Relaxed structures from a DFT study of the reaction C2H4* → CH2CH* + H* on Al/Ni-terminated NiAl(110) precovered with 6.4 Al(CH3) per nm²

They can include metastable forms and reference structures, such as a clean host or a free molecule. Learned potentials proposed many of the starting structures, and made any amorphous part.

A slab (Al38C6H18Ni32), relaxed in rev-vdW-DF2 with the first 32 atoms held:
94
Lattice="9.9787 0 0 -3.3262 9.408 0 0 0 25" pbc="T T F"
Ni 0 0 6
Al 2.495 0 6
Ni 4.989 0 6
Al 7.484 0 6
Al -0.832 2.352 6
Ni 1.663 2.352 6
Al 4.158 2.352 6
Ni 6.652 2.352 6
Ni -1.663 4.704 6
Al 0.832 4.704 6
Ni 3.326 4.704 6
Al 5.821 4.704 6
Al -2.495 7.056 6
Ni 0 7.056 6
Al 2.495 7.056 6
Ni 4.989 7.056 6
Al 0.832 1.176 8.037
Ni 3.326 1.176 8.037
Al 5.821 1.176 8.037
Ni 8.316 1.176 8.037
Ni 0 3.528 8.037
Al 2.495 3.528 8.037
Ni 4.989 3.528 8.037
Al 7.484 3.528 8.037
Al -0.832 5.88 8.037
Ni 1.663 5.88 8.037
Al 4.158 5.88 8.037
Ni 6.653 5.88 8.037
Ni -1.663 8.232 8.037
Al 0.832 8.232 8.037
Ni 3.326 8.232 8.037
Al 5.821 8.232 8.037
Al 2.494 0 10.029
Al -2.494 7.056 10.028
Ni 4.994 0.001 10.059
Ni 9.955 0.001 10.063
Al -0.818 2.345 10.096
Ni 6.674 2.348 10.061
Ni 1.671 2.378 10.052
Al 4.175 2.378 10.056
Al 0.818 4.712 10.097
Ni 3.304 4.709 10.061
Al 5.804 4.679 10.055
Ni 8.307 4.678 10.052
Ni 0.023 7.056 10.064
Al 2.49 7.066 10.098
Ni 4.984 7.055 10.059
Al 4.162 9.398 10.097
Ni -1.663 8.232 11.947
Ni 3.332 1.191 11.989
Al 5.822 1.188 12.044
Al 4.156 5.87 12.044
Ni 6.647 5.867 11.986
Al 0.921 1.136 12.075
Al 7.507 3.496 12.113
Al 2.471 3.56 12.113
Al -0.922 5.92 12.076
Ni 8.395 1.115 12.204
Ni 0 3.528 12.205
Ni 4.99 3.529 12.229
Ni 1.582 5.941 12.205
Ni 3.326 8.233 12.205
Al 5.866 8.171 12.179
Al 0.786 8.293 12.179
Al 4.069 2.195 13.979
Al 5.911 4.867 13.978
Al 7.296 0.142 14.061
Al -0.617 2.206 14.063
Al 0.618 4.848 14.064
Al 2.68 6.916 14.062
C -0.097 1.871 15.946
C 3.767 2.151 15.925
C 6.218 4.929 15.923
C 0.1 5.171 15.949
C 6.943 0.442 15.991
C 3.026 6.627 15.994
H -0.015 0.784 16.108
H 0.013 6.256 16.118
H 3.276 1.216 16.233
H 6.964 1.517 16.223
H 0.886 2.316 16.156
H 3.11 2.987 16.218
H 6.857 4.082 16.226
H -0.88 4.72 16.16
H 3.007 5.553 16.233
H 6.734 5.857 16.214
H 5.954 0.053 16.274
H 4.011 7.021 16.281
H 4.702 2.255 16.494
H 5.284 4.857 16.496
H 2.27 7.119 16.625
H 4.366 9.359 16.628
H 9.17 2.27 16.682
H 0.816 4.772 16.681
